Relaxed surfaces of CoYW2O8 (P-1)

Miller indices refer to the conventional cell with roughly a = 9.8 Å, b = 5.6 Å, c = 5.1 Å, alpha = 90.9°, beta = 94.0°, gamma = 90.7°. A slab's termination, or an adsorbate's site, needn't be the most stable one. Unless it was free, the lattice is the bulk crystal's, which may come from another functional.

A (010) slab (8 Co, 64 O, 16 W and 8 Y atoms, net moment 16 μB), relaxed in r2SCAN+U:
96
Lattice="-10.2802 0 0 4.437 -9.7312 0 0 0 25.4564" pbc="T T F"
O -5.676 -3.465 7.631
O -0.501 -3.49 7.631
O -2.68 -6.305 7.692
O 2.511 -6.318 7.695
O -6.089 -8.585 7.822
O -0.978 -8.542 7.83
O -7.376 -1.213 7.808
O -2.215 -1.248 7.82
Co -3.805 -0.03 7.985
Co -8.953 -0.018 8.261
Y -4.187 -4.932 8.589
Y 1.009 -4.932 8.574
W -1.265 -2.355 8.79
W -6.393 -2.315 8.796
W -1.922 -7.483 8.855
W 3.198 -7.536 8.863
O 1.612 -8.426 9.25
O -3.545 -8.409 9.264
O -4.836 -1.366 9.253
O 0.326 -1.374 9.254
O -0.547 -6.219 9.437
O -7.814 -3.513 9.405
O -2.686 -3.532 9.39
O -5.698 -6.248 9.472
O -3.146 -6.171 10.29
O 2.007 -6.193 10.281
O -5.269 -3.522 10.273
O -0.1 -3.529 10.278
O -7.391 -1.4 10.52
O -2.228 -1.431 10.527
O -6.27 -8.342 10.561
O -1.147 -8.308 10.567
W 0.647 -7.453 10.924
W -4.493 -7.437 10.938
W -8.984 -2.312 10.925
W -3.857 -2.284 10.904
Y -6.741 -4.965 11.501
Y -1.601 -4.923 11.468
Co -2.008 -9.7 11.829
Co 3.127 -9.729 11.821
O -4.7 -1.153 11.949
O -3.81 -8.68 12.016
O 1.331 -8.688 12.012
O 0.439 -1.173 11.951
O -8.462 -3.556 12.108
O -3.349 -3.543 12.085
O -5.039 -6.122 12.188
O 0.091 -6.111 12.153
O -2.486 -6.07 13.227
O -5.911 -3.638 13.225
O -0.772 -3.622 13.224
O 2.638 -6.102 13.272
O -7.257 -1.101 13.338
O -6.323 -8.645 13.41
O -1.208 -8.65 13.417
O -2.13 -1.076 13.356
Co -4.491 -9.714 13.718
Co 0.607 -9.701 13.713
Y -4.207 -4.915 14.017
Y 0.939 -4.925 14.001
W 3.234 -7.466 14.527
W -1.922 -7.386 14.485
W -6.449 -2.329 14.454
W -1.299 -2.307 14.457
O -3.662 -8.289 14.858
O 1.403 -8.27 14.888
O -4.831 -1.357 14.868
O 0.314 -1.355 14.861
O -5.69 -6.186 15.122
O -0.577 -6.142 15.146
O -7.868 -3.508 15.09
O -2.709 -3.5 15.105
O -5.236 -3.522 15.937
O -0.097 -3.532 15.943
O -3.102 -6.158 15.958
O 1.99 -6.198 15.99
O -7.495 -1.29 16.095
O -2.368 -1.264 16.102
O -0.983 -8.369 16.163
O -6.268 -8.342 16.203
W -4.479 -7.473 16.582
W 0.623 -7.441 16.591
W -9.03 -2.288 16.568
W -3.897 -2.261 16.56
Y -1.638 -4.849 16.842
Y -6.719 -4.901 16.858
Co -6.441 0.001 17.123
Co 3.12 -9.703 17.176
O -3.545 -8.579 17.612
O 1.528 -8.53 17.649
O -4.9 -1.213 17.584
O 0.238 -1.232 17.571
O -0.129 -6.258 17.738
O -5.343 -6.227 17.73
O -8.259 -3.4 17.734
O -3.124 -3.38 17.731

A (010) slab (8 Co, 64 O, 16 W and 8 Y atoms, net moment 16 μB), relaxed in r2SCAN+U:
96
Lattice="-10.2802 0 0 4.437 -9.7312 0 0 0 25.4564" pbc="T T F"
O -0.568 -3.462 6.414
O -2.646 -6.297 6.494
O 2.502 -6.324 6.485
O -5.693 -3.561 6.468
O -6.067 -8.551 6.636
O -0.929 -8.51 6.606
O -2.248 -1.21 6.574
O -7.369 -1.113 6.636
Co -8.912 -0.069 7.042
Co -3.831 -0.008 7.03
Y 0.952 -4.929 7.329
Y -4.181 -4.916 7.382
W -6.393 -2.342 7.591
W -1.301 -2.322 7.575
W -1.923 -7.486 7.657
W 3.23 -7.497 7.66
O -4.738 -1.348 8.046
O 0.238 -1.33 8.041
O -3.538 -8.389 8.057
O 1.618 -8.411 8.052
O -8.042 -3.423 8.091
O -2.71 -3.504 8.183
O -5.696 -6.226 8.273
O -0.569 -6.219 8.265
O -3.137 -6.175 9.088
O 1.993 -6.166 9.068
O -5.294 -3.487 9.088
O -0.188 -3.507 9.062
O -1.129 -8.328 9.345
O -7.387 -1.435 9.331
O -2.253 -1.399 9.313
O -6.284 -8.31 9.372
W -4.483 -7.441 9.741
W 0.653 -7.43 9.736
W -8.995 -2.346 9.676
W -3.868 -2.274 9.711
Y -6.743 -4.97 10.318
Y -1.606 -4.918 10.276
Co -6.443 0.001 10.618
Co -1.291 -0.008 10.611
O 0.447 -1.175 10.708
O -3.796 -8.686 10.806
O 1.344 -8.672 10.807
O -4.699 -1.147 10.773
O -8.489 -3.583 10.876
O -3.346 -3.547 10.878
O -5.038 -6.121 10.984
O 0.085 -6.112 10.97
O -2.492 -6.08 12.031
O -5.916 -3.648 12.031
O -0.771 -3.631 12.032
O 2.638 -6.109 12.072
O -7.246 -1.112 12.143
O -2.119 -1.086 12.148
O -1.204 -8.65 12.2
O -6.311 -8.647 12.207
Co 0.616 -9.711 12.506
Co -8.928 -0.002 12.5
Y -4.203 -4.919 12.819
Y 0.943 -4.924 12.806
W 3.244 -7.473 13.325
W -1.914 -7.401 13.279
W -6.445 -2.336 13.261
W -1.289 -2.31 13.257
O -3.659 -8.307 13.653
O 1.411 -8.275 13.68
O -4.82 -1.365 13.671
O 0.326 -1.365 13.656
O -5.684 -6.191 13.927
O -0.57 -6.15 13.941
O -7.863 -3.515 13.896
O -2.706 -3.505 13.904
O -5.233 -3.528 14.746
O -0.088 -3.54 14.748
O -3.097 -6.174 14.752
O 1.998 -6.205 14.79
O -7.482 -1.3 14.902
O -2.359 -1.267 14.898
O -6.251 -8.352 14.995
O -0.975 -8.378 14.954
W -4.458 -7.496 15.385
W 0.63 -7.446 15.385
W -9.015 -2.304 15.372
W -3.887 -2.266 15.359
Y -1.635 -4.858 15.635
Y -6.695 -4.928 15.67
Co -6.422 -0.007 15.925
Co 3.132 -9.71 15.972
O -3.511 -8.576 16.43
O 1.539 -8.537 16.439
O -4.883 -1.216 16.387
O 0.251 -1.239 16.366
O -5.329 -6.26 16.545
O -0.126 -6.27 16.534
O -8.249 -3.414 16.54
O -3.114 -3.387 16.53

A (010) slab with H2O added as an adsorbate (8 Co, 2 H, 65 O, 16 W and 8 Y atoms, net moment 16 μB), relaxed in r2SCAN+U with the first 32 atoms held:
99
Lattice="-10.2802 0 0 4.437 -9.7312 0 0 0 25.4564" pbc="T T F"
O -0.568 -3.462 6.414
O -2.646 -6.297 6.494
O 2.502 -6.324 6.485
O -5.693 -3.561 6.468
O -6.067 -8.551 6.636
O -0.929 -8.51 6.606
O -2.248 -1.21 6.574
O -7.369 -1.113 6.636
Co -8.912 -0.069 7.042
Co -3.831 -0.008 7.03
Y 0.952 -4.929 7.329
Y -4.181 -4.916 7.382
W -6.393 -2.342 7.591
W -1.301 -2.322 7.575
W -1.923 -7.486 7.657
W 3.23 -7.497 7.66
O -4.738 -1.348 8.046
O 0.238 -1.33 8.041
O -3.538 -8.389 8.057
O 1.618 -8.411 8.052
O -8.042 -3.423 8.091
O -2.71 -3.504 8.183
O -5.696 -6.226 8.273
O -0.569 -6.219 8.265
O -3.137 -6.175 9.088
O 1.993 -6.166 9.068
O -5.294 -3.487 9.088
O -0.188 -3.507 9.062
O -1.129 -8.328 9.345
O -7.387 -1.435 9.331
O -2.253 -1.399 9.313
O -6.284 -8.31 9.372
W -4.485 -7.442 9.746
W 0.655 -7.429 9.74
W -8.991 -2.352 9.675
W -3.87 -2.276 9.708
Y -6.757 -5.002 10.336
Y -1.624 -4.921 10.266
Co -2.009 -9.724 10.61
Co 3.172 -9.669 10.632
O 0.444 -1.185 10.702
O -3.784 -8.682 10.807
O 1.325 -8.694 10.812
O -4.702 -1.146 10.772
O -8.5 -3.588 10.881
O -3.333 -3.542 10.878
O -5.017 -6.124 10.992
O 0.056 -6.113 10.962
O -2.494 -6.073 12.049
O 2.613 -6.134 11.999
O -5.91 -3.668 12.009
O -0.762 -3.585 12.11
O -7.24 -1.129 12.144
O -6.251 -8.75 12.217
O -1.248 -8.645 12.193
O -2.117 -1.17 12.189
Co 0.505 -9.68 12.471
Co -8.959 -0.018 12.472
Y 0.96 -4.996 12.802
Y -4.235 -4.929 12.837
W -6.457 -2.364 13.244
W 3.176 -7.535 13.341
W -1.963 -7.399 13.298
W -1.289 -2.281 13.294
O 0.365 -1.475 13.637
O -4.792 -1.387 13.631
O -3.653 -8.365 13.714
O 1.344 -8.326 13.697
O -0.604 -6.175 13.936
O -7.834 -3.594 13.898
O -2.701 -3.511 13.89
O -5.682 -6.266 13.965
O -5.251 -3.571 14.726
O -3.154 -6.234 14.777
O 1.955 -6.205 14.773
O -0.091 -3.564 14.797
O -7.438 -1.377 14.902
O -2.121 -1.374 14.886
O -1.014 -8.394 14.964
O -6.065 -8.545 15.056
W -3.906 -2.222 15.316
W -4.526 -7.541 15.397
W 0.593 -7.455 15.383
W -8.962 -2.399 15.395
Y -6.692 -4.955 15.604
Y -1.689 -4.84 15.672
Co -6.446 -0.032 15.922
Co -1.289 -0.097 16.183
O -3.519 -8.571 16.443
O 1.559 -8.501 16.43
O 0.421 -1.286 16.404
O -4.885 -1.205 16.398
O -0.168 -6.288 16.538
O -5.231 -6.346 16.564
O -8.177 -3.512 16.554
O -2.935 -3.329 16.578
H -2.31 -2.058 17.498
O -2.05 -1.142 17.81
H -2.869 -0.736 18.121

A (010) slab with H2O added as an adsorbate (8 Co, 2 H, 65 O, 16 W and 8 Y atoms, net moment 16 μB), relaxed in r2SCAN+U with the first 32 atoms held:
99
Lattice="-10.2802 0 0 4.437 -9.7312 0 0 0 25.4564" pbc="T T F"
O -0.568 -3.462 6.414
O -2.646 -6.297 6.494
O 2.502 -6.324 6.485
O -5.693 -3.561 6.468
O -6.067 -8.551 6.636
O -0.929 -8.51 6.606
O -2.248 -1.21 6.574
O -7.369 -1.113 6.636
Co -8.912 -0.069 7.042
Co -3.831 -0.008 7.03
Y 0.952 -4.929 7.329
Y -4.181 -4.916 7.382
W -6.393 -2.342 7.591
W -1.301 -2.322 7.575
W -1.923 -7.486 7.657
W 3.23 -7.497 7.66
O -4.738 -1.348 8.046
O 0.238 -1.33 8.041
O -3.538 -8.389 8.057
O 1.618 -8.411 8.052
O -8.042 -3.423 8.091
O -2.71 -3.504 8.183
O -5.696 -6.226 8.273
O -0.569 -6.219 8.265
O -3.137 -6.175 9.088
O 1.993 -6.166 9.068
O -5.294 -3.487 9.088
O -0.188 -3.507 9.062
O -1.129 -8.328 9.345
O -7.387 -1.435 9.331
O -2.253 -1.399 9.313
O -6.284 -8.31 9.372
W -4.502 -7.458 9.737
W 0.652 -7.427 9.724
W -8.99 -2.35 9.67
W -3.868 -2.271 9.704
Y -1.625 -4.953 10.237
Y -6.709 -4.986 10.279
Co -2.007 -9.682 10.573
Co 3.16 -9.72 10.581
O 0.464 -1.17 10.711
O 1.345 -8.67 10.801
O -4.707 -1.139 10.768
O -3.692 -8.687 10.886
O -8.466 -3.582 10.875
O -3.345 -3.542 10.88
O 0.08 -6.119 10.972
O -5.066 -6.058 11.075
O -0.787 -3.648 11.993
O -2.461 -6.116 12.081
O 2.619 -6.073 12.065
O -5.903 -3.551 12.112
O -2.084 -1.089 12.127
O 3.914 -8.626 12.217
O -7.256 -1.168 12.188
O -1.191 -8.704 12.255
Co -4.55 -9.637 12.425
Co 0.641 -9.713 12.457
Y -4.2 -4.947 12.773
Y 0.916 -4.895 12.783
W -1.282 -2.329 13.218
W -1.924 -7.455 13.31
W 3.232 -7.388 13.302
W -6.415 -2.253 13.292
O -4.763 -1.425 13.626
O 0.356 -1.335 13.62
O -3.69 -8.303 13.726
O 1.446 -8.299 13.685
O -7.827 -3.488 13.894
O -2.677 -3.546 13.904
O -0.558 -6.213 13.953
O -5.711 -6.14 13.959
O -0.077 -3.541 14.698
O -3.121 -6.19 14.807
O 2.016 -6.217 14.787
O -5.204 -3.519 14.794
O -7.248 -1.335 14.885
O -2.271 -1.325 14.878
O -6.105 -8.357 14.98
O -0.967 -8.433 15.032
W -9.022 -2.191 15.302
W 0.645 -7.502 15.384
W -4.507 -7.408 15.411
W -3.793 -2.346 15.376
Y -1.53 -4.876 15.614
Y -6.804 -4.797 15.66
Co -1.264 -0.012 15.909
Co -6.415 -0.053 16.166
O 1.627 -8.556 16.42
O -4.691 -1.213 16.367
O 0.274 -1.191 16.401
O -3.573 -8.47 16.466
O -0.053 -6.293 16.539
O -5.26 -6.234 16.553
O -3.011 -3.444 16.557
O -8.052 -3.297 16.569
H -7.431 -2.01 17.487
O -7.176 -1.093 17.797
H -8.002 -0.683 18.081

A (010) slab with H2O added as an adsorbate (8 Co, 2 H, 65 O, 16 W and 8 Y atoms, net moment 14 μB), relaxed in r2SCAN+U with the first 32 atoms held:
99
Lattice="-10.2802 0 0 4.437 -9.7312 0 0 0 25.4564" pbc="T T F"
O -0.568 -3.462 6.414
O -2.646 -6.297 6.494
O 2.502 -6.324 6.485
O -5.693 -3.561 6.468
O -6.067 -8.551 6.636
O -0.929 -8.51 6.606
O -2.248 -1.21 6.574
O -7.369 -1.113 6.636
Co -8.912 -0.069 7.042
Co -3.831 -0.008 7.03
Y 0.952 -4.929 7.329
Y -4.181 -4.916 7.382
W -6.393 -2.342 7.591
W -1.301 -2.322 7.575
W -1.923 -7.486 7.657
W 3.23 -7.497 7.66
O -4.738 -1.348 8.046
O 0.238 -1.33 8.041
O -3.538 -8.389 8.057
O 1.618 -8.411 8.052
O -8.042 -3.423 8.091
O -2.71 -3.504 8.183
O -5.696 -6.226 8.273
O -0.569 -6.219 8.265
O -3.137 -6.175 9.088
O 1.993 -6.166 9.068
O -5.294 -3.487 9.088
O -0.188 -3.507 9.062
O -1.129 -8.328 9.345
O -7.387 -1.435 9.331
O -2.253 -1.399 9.313
O -6.284 -8.31 9.372
W -4.488 -7.435 9.739
W 0.653 -7.428 9.733
W -8.991 -2.35 9.673
W -3.871 -2.273 9.712
Y -6.746 -4.981 10.343
Y -1.608 -4.904 10.279
Co -1.999 -9.689 10.619
Co -1.293 -0.01 10.608
O 0.452 -1.172 10.704
O -3.803 -8.689 10.806
O 1.343 -8.676 10.797
O -4.704 -1.139 10.763
O -8.49 -3.584 10.88
O -3.352 -3.545 10.882
O -5.028 -6.126 10.996
O 0.076 -6.114 10.967
O -2.502 -6.087 12.038
O -5.92 -3.667 12.044
O -0.779 -3.644 12.04
O 2.634 -6.14 12.083
O -7.228 -1.127 12.145
O -2.116 -1.081 12.137
O -6.311 -8.66 12.217
O -1.22 -8.667 12.211
Co 0.57 -9.696 12.471
Co -8.953 -0.009 12.462
Y 0.929 -4.951 12.807
Y -4.231 -4.914 12.843
W -1.986 -7.4 13.288
W -6.494 -2.339 13.265
W -1.302 -2.299 13.256
W 3.214 -7.52 13.351
O -4.774 -1.405 13.638
O 0.36 -1.407 13.603
O -3.644 -8.363 13.679
O 1.373 -8.272 13.672
O -0.609 -6.171 13.937
O -7.876 -3.543 13.911
O -2.71 -3.515 13.896
O -5.693 -6.25 13.956
O -3.165 -6.172 14.772
O 1.962 -6.189 14.773
O -5.262 -3.512 14.765
O -0.116 -3.532 14.766
O -2.361 -1.238 14.845
O -7.46 -1.328 14.898
O -6.324 -8.423 15.038
O -0.99 -8.392 14.952
W -3.88 -2.197 15.29
W -4.527 -7.514 15.408
W 0.6 -7.439 15.364
W -9.041 -2.293 15.355
Y -1.678 -4.858 15.627
Y -6.73 -4.921 15.67
Co -6.448 -0.005 15.921
Co 3.137 -9.648 16.251
O 0.255 -1.152 16.282
O -3.543 -8.586 16.43
O 1.578 -8.486 16.41
O -4.851 -1.156 16.372
O -0.165 -6.272 16.526
O -8.283 -3.39 16.547
O -3.056 -3.295 16.522
O -5.403 -6.292 16.571
H -2.262 -1.871 17.524
O -2.077 -0.938 17.763
H -2.954 -0.546 17.899

A (010) slab with H2O added as an adsorbate (8 Co, 2 H, 65 O, 16 W and 8 Y atoms, net moment 16 μB), relaxed in r2SCAN+U with the first 32 atoms held:
99
Lattice="-10.2802 0 0 4.437 -9.7312 0 0 0 25.4564" pbc="T T F"
O -0.568 -3.462 6.414
O -2.646 -6.297 6.494
O 2.502 -6.324 6.485
O -5.693 -3.561 6.468
O -6.067 -8.551 6.636
O -0.929 -8.51 6.606
O -2.248 -1.21 6.574
O -7.369 -1.113 6.636
Co -8.912 -0.069 7.042
Co -3.831 -0.008 7.03
Y 0.952 -4.929 7.329
Y -4.181 -4.916 7.382
W -6.393 -2.342 7.591
W -1.301 -2.322 7.575
W -1.923 -7.486 7.657
W 3.23 -7.497 7.66
O -4.738 -1.348 8.046
O 0.238 -1.33 8.041
O -3.538 -8.389 8.057
O 1.618 -8.411 8.052
O -8.042 -3.423 8.091
O -2.71 -3.504 8.183
O -5.696 -6.226 8.273
O -0.569 -6.219 8.265
O -3.137 -6.175 9.088
O 1.993 -6.166 9.068
O -5.294 -3.487 9.088
O -0.188 -3.507 9.062
O -1.129 -8.328 9.345
O -7.387 -1.435 9.331
O -2.253 -1.399 9.313
O -6.284 -8.31 9.372
W -4.485 -7.438 9.74
W 0.653 -7.431 9.734
W -8.992 -2.351 9.675
W -3.869 -2.274 9.712
Y -6.745 -4.981 10.335
Y -1.606 -4.908 10.274
Co -1.997 -9.707 10.612
Co -1.295 -0.008 10.618
O 0.455 -1.175 10.712
O -3.801 -8.69 10.807
O 1.343 -8.678 10.799
O -4.7 -1.142 10.769
O -8.489 -3.585 10.877
O -3.346 -3.545 10.88
O -5.032 -6.129 10.993
O 0.078 -6.116 10.966
O -2.505 -6.086 12.018
O -5.914 -3.663 12.028
O -0.771 -3.638 12.042
O 2.634 -6.139 12.076
O -7.229 -1.131 12.142
O -2.112 -1.083 12.148
O -6.315 -8.667 12.231
O -1.218 -8.665 12.198
Co 0.578 -9.697 12.479
Co -8.949 -0.014 12.473
Y 0.937 -4.956 12.807
Y -4.222 -4.913 12.829
W -1.973 -7.398 13.27
W -6.479 -2.345 13.258
W -1.283 -2.3 13.258
W 3.219 -7.505 13.353
O -4.778 -1.397 13.647
O 0.353 -1.392 13.647
O -3.646 -8.361 13.673
O 1.38 -8.279 13.686
O -5.692 -6.227 13.938
O -0.619 -6.155 13.918
O -7.854 -3.559 13.895
O -2.706 -3.5 13.9
O -3.155 -6.177 14.748
O 1.97 -6.201 14.779
O -0.089 -3.555 14.761
O -5.243 -3.521 14.754
O -1.005 -8.382 14.941
O -7.443 -1.353 14.904
O -2.355 -1.24 14.869
O -6.306 -8.378 15.048
W -3.889 -2.215 15.303
W -4.502 -7.516 15.4
W 0.585 -7.435 15.372
W -9.001 -2.347 15.375
Y -1.678 -4.854 15.615
Y -6.698 -4.95 15.666
Co -6.447 -0.006 15.914
Co -1.307 -0.009 16.149
O -3.538 -8.591 16.436
O 0.327 -1.253 16.371
O -4.867 -1.176 16.373
O 1.471 -8.48 16.471
O -0.178 -6.243 16.51
O -8.231 -3.453 16.545
O -3.074 -3.308 16.53
O -5.353 -6.285 16.571
H -2.364 -1.891 17.676
O -2.141 -0.962 17.88
H -2.998 -0.529 17.995

A (010) slab with H2O added as an adsorbate (8 Co, 2 H, 65 O, 16 W and 8 Y atoms, net moment 16 μB), relaxed in r2SCAN+U with the first 32 atoms held:
99
Lattice="-10.2802 0 0 4.437 -9.7312 0 0 0 25.4564" pbc="T T F"
O -0.568 -3.462 6.414
O -2.646 -6.297 6.494
O 2.502 -6.324 6.485
O -5.693 -3.561 6.468
O -6.067 -8.551 6.636
O -0.929 -8.51 6.606
O -2.248 -1.21 6.574
O -7.369 -1.113 6.636
Co -8.912 -0.069 7.042
Co -3.831 -0.008 7.03
Y 0.952 -4.929 7.329
Y -4.181 -4.916 7.382
W -6.393 -2.342 7.591
W -1.301 -2.322 7.575
W -1.923 -7.486 7.657
W 3.23 -7.497 7.66
O -4.738 -1.348 8.046
O 0.238 -1.33 8.041
O -3.538 -8.389 8.057
O 1.618 -8.411 8.052
O -8.042 -3.423 8.091
O -2.71 -3.504 8.183
O -5.696 -6.226 8.273
O -0.569 -6.219 8.265
O -3.137 -6.175 9.088
O 1.993 -6.166 9.068
O -5.294 -3.487 9.088
O -0.188 -3.507 9.062
O -1.129 -8.328 9.345
O -7.387 -1.435 9.331
O -2.253 -1.399 9.313
O -6.284 -8.31 9.372
W -4.477 -7.454 9.734
W 0.639 -7.413 9.731
W -8.998 -2.345 9.663
W -3.893 -2.293 9.732
Y -1.663 -4.881 10.23
Y -6.733 -4.955 10.268
Co -1.33 -0.013 10.526
Co -6.398 -0.043 10.582
O 0.443 -1.176 10.712
O -3.783 -8.698 10.793
O 1.347 -8.663 10.805
O -8.501 -3.591 10.867
O -4.667 -1.092 10.868
O -5.065 -6.145 10.982
O 0.069 -6.081 10.956
O -3.373 -3.64 10.962
O -2.479 -6.074 12.009
O 2.639 -6.142 12.044
O -5.987 -3.665 12.054
O -0.734 -3.553 12.105
O 3.934 -8.712 12.194
O -1.227 -8.627 12.187
O -2.12 -1.167 12.224
O -7.251 -1.116 12.151
Co 0.54 -9.712 12.422
Co -8.948 -0.027 12.444
Y -4.195 -4.899 12.749
Y 0.97 -4.98 12.783
W 3.239 -7.497 13.294
W -1.917 -7.384 13.263
W -6.467 -2.34 13.265
W -1.305 -2.319 13.283
O -3.678 -8.326 13.624
O 1.409 -8.31 13.654
O 0.294 -1.406 13.667
O -4.828 -1.349 13.694
O -5.696 -6.203 13.914
O -0.565 -6.145 13.947
O -7.92 -3.522 13.919
O -2.708 -3.482 13.914
O -3.116 -6.178 14.682
O 2.013 -6.231 14.75
O -5.264 -3.502 14.763
O -0.182 -3.489 14.843
O -7.486 -1.335 14.921
O -2.303 -1.303 14.923
O -6.24 -8.362 14.98
O -0.989 -8.369 14.956
W -4.449 -7.51 15.318
W 0.642 -7.474 15.36
W -9.016 -2.345 15.416
W -3.915 -2.235 15.36
Y -6.69 -4.956 15.645
Y -1.687 -4.928 15.744
Co -6.435 -0.01 15.897
Co 3.164 -9.716 15.981
O -3.519 -8.564 16.413
O 1.559 -8.564 16.413
O -4.884 -1.174 16.403
O 0.301 -1.216 16.393
O -0.047 -6.289 16.529
O -3.172 -3.358 16.525
O -5.234 -6.218 16.554
O -8.246 -3.456 16.573
H -3.765 -5.877 17.423
O -2.79 -5.847 17.642
H -2.568 -6.746 17.906

A (010) slab (8 Co, 64 O, 16 W and 8 Y atoms, net moment 16 μB), relaxed in r2SCAN+U with the first 32 atoms held:
96
Lattice="-10.2802 0 0 4.437 -9.7312 0 0 0 25.4564" pbc="T T F"
O -0.568 -3.462 6.414
O -2.646 -6.297 6.494
O 2.502 -6.324 6.485
O -5.693 -3.561 6.468
O -6.067 -8.551 6.636
O -0.929 -8.51 6.606
O -2.248 -1.21 6.574
O -7.369 -1.113 6.636
Co -8.912 -0.069 7.042
Co -3.831 -0.008 7.03
Y 0.952 -4.929 7.329
Y -4.181 -4.916 7.382
W -6.393 -2.342 7.591
W -1.301 -2.322 7.575
W -1.923 -7.486 7.657
W 3.23 -7.497 7.66
O -4.738 -1.348 8.046
O 0.238 -1.33 8.041
O -3.538 -8.389 8.057
O 1.618 -8.411 8.052
O -8.042 -3.423 8.091
O -2.71 -3.504 8.183
O -5.696 -6.226 8.273
O -0.569 -6.219 8.265
O -3.137 -6.175 9.088
O 1.993 -6.166 9.068
O -5.294 -3.487 9.088
O -0.188 -3.507 9.062
O -1.129 -8.328 9.345
O -7.387 -1.435 9.331
O -2.253 -1.399 9.313
O -6.284 -8.31 9.372
W -4.477 -7.455 9.733
W 0.638 -7.412 9.733
W -8.998 -2.344 9.662
W -3.892 -2.295 9.734
Y -1.665 -4.883 10.232
Y -6.733 -4.956 10.268
Co -1.33 -0.01 10.524
Co -6.394 -0.045 10.581
O 0.444 -1.174 10.71
O -3.78 -8.697 10.791
O 1.344 -8.663 10.808
O -8.5 -3.589 10.868
O -4.667 -1.095 10.873
O -5.065 -6.145 10.979
O 0.069 -6.078 10.956
O -3.375 -3.641 10.964
O -2.483 -6.074 12.021
O 2.64 -6.143 12.045
O -5.98 -3.662 12.051
O -0.731 -3.542 12.089
O 3.934 -8.711 12.186
O -1.228 -8.629 12.186
O -2.12 -1.159 12.226
O -7.241 -1.112 12.16
Co 0.536 -9.71 12.428
Co -8.939 -0.012 12.447
Y 0.978 -4.975 12.776
Y -4.203 -4.909 12.753
W 3.241 -7.505 13.296
W -1.929 -7.396 13.267
W -6.447 -2.337 13.265
W -1.29 -2.309 13.272
O -3.677 -8.323 13.629
O 1.407 -8.312 13.664
O -4.806 -1.365 13.708
O 0.306 -1.399 13.653
O -5.696 -6.214 13.901
O -0.568 -6.143 13.933
O -7.907 -3.511 13.913
O -2.685 -3.498 13.905
O -3.102 -6.188 14.736
O 1.996 -6.226 14.756
O -5.236 -3.529 14.754
O -0.156 -3.493 14.801
O -0.984 -8.38 14.945
O -7.461 -1.335 14.934
O -2.289 -1.332 14.933
O -6.245 -8.384 14.97
W -4.461 -7.519 15.357
W 0.634 -7.472 15.361
W -8.995 -2.335 15.405
W -3.892 -2.279 15.369
Y -6.692 -4.963 15.645
Y -1.638 -4.903 15.647
Co -6.409 -0.011 15.926
Co 3.153 -9.711 15.988
O -3.506 -8.586 16.409
O 1.543 -8.56 16.421
O -4.857 -1.216 16.409
O 0.298 -1.225 16.375
O -5.334 -6.285 16.525
O -0.107 -6.291 16.521
O -3.14 -3.426 16.525
O -8.257 -3.457 16.569

A (010) slab with NH3 added as an adsorbate (8 Co, 3 H, 1 N, 64 O, 16 W and 8 Y atoms, net moment 16 μB), relaxed in r2SCAN+U with the first 32 atoms held:
100
Lattice="-10.2802 0 0 4.437 -9.7312 0 0 0 25.4564" pbc="T T F"
O -0.568 -3.462 6.414
O -2.646 -6.297 6.494
O 2.502 -6.324 6.485
O -5.693 -3.561 6.468
O -6.067 -8.551 6.636
O -0.929 -8.51 6.606
O -2.248 -1.21 6.574
O -7.369 -1.113 6.636
Co -8.912 -0.069 7.042
Co -3.831 -0.008 7.03
Y 0.952 -4.929 7.329
Y -4.181 -4.916 7.382
W -6.393 -2.342 7.591
W -1.301 -2.322 7.575
W -1.923 -7.486 7.657
W 3.23 -7.497 7.66
O -4.738 -1.348 8.046
O 0.238 -1.33 8.041
O -3.538 -8.389 8.057
O 1.618 -8.411 8.052
O -8.042 -3.423 8.091
O -2.71 -3.504 8.183
O -5.696 -6.226 8.273
O -0.569 -6.219 8.265
O -3.137 -6.175 9.088
O 1.993 -6.166 9.068
O -5.294 -3.487 9.088
O -0.188 -3.507 9.062
O -1.129 -8.328 9.345
O -7.387 -1.435 9.331
O -2.253 -1.399 9.313
O -6.284 -8.31 9.372
W -4.485 -7.438 9.74
W 0.653 -7.43 9.736
W -8.996 -2.346 9.676
W -3.867 -2.276 9.71
Y -6.745 -4.96 10.32
Y -1.606 -4.927 10.276
Co -6.448 -0.005 10.621
Co -1.288 -0.003 10.608
O 0.447 -1.174 10.708
O -3.798 -8.683 10.805
O 1.343 -8.674 10.807
O -4.699 -1.148 10.772
O -8.491 -3.582 10.878
O -3.345 -3.551 10.877
O -5.04 -6.116 10.981
O 0.086 -6.115 10.971
O -2.491 -6.101 12.03
O -5.917 -3.634 12.048
O -0.769 -3.638 12.026
O 2.628 -6.105 12.059
O -2.105 -1.089 12.138
O -1.208 -8.661 12.212
O -6.319 -8.64 12.206
O -7.253 -1.105 12.15
Co -4.491 -9.72 12.502
Co 0.621 -9.719 12.495
Y -4.196 -4.921 12.811
Y 0.943 -4.926 12.81
W -1.272 -2.312 13.246
W 3.227 -7.465 13.319
W -1.928 -7.422 13.289
W -6.421 -2.311 13.277
O -3.685 -8.295 13.664
O 1.402 -8.294 13.685
O -4.798 -1.368 13.664
O 0.339 -1.351 13.661
O -5.708 -6.168 13.911
O -0.574 -6.173 13.943
O -7.868 -3.488 13.897
O -2.694 -3.509 13.886
O -3.114 -6.146 14.726
O -0.078 -3.526 14.746
O 1.972 -6.209 14.769
O -5.219 -3.518 14.765
O -7.471 -1.271 14.917
O -2.31 -1.287 14.877
O -1.005 -8.406 15
O -6.264 -8.326 14.989
W 0.606 -7.475 15.38
W -4.486 -7.445 15.377
W -9 -2.267 15.352
W -3.84 -2.29 15.351
Y -6.732 -4.912 15.636
Y -1.611 -4.871 15.613
Co 3.131 -9.703 15.946
Co -6.44 -0.01 16.164
O 1.54 -8.545 16.439
O -4.749 -1.198 16.39
O 0.276 -1.201 16.369
O -3.534 -8.441 16.479
O -0.118 -6.278 16.537
O -5.376 -6.216 16.547
O -3.061 -3.402 16.529
O -8.233 -3.37 16.554
H -7.408 -1.886 17.841
N -7.095 -0.926 17.976
H -7.884 -0.394 18.33
H -6.368 -0.935 18.683
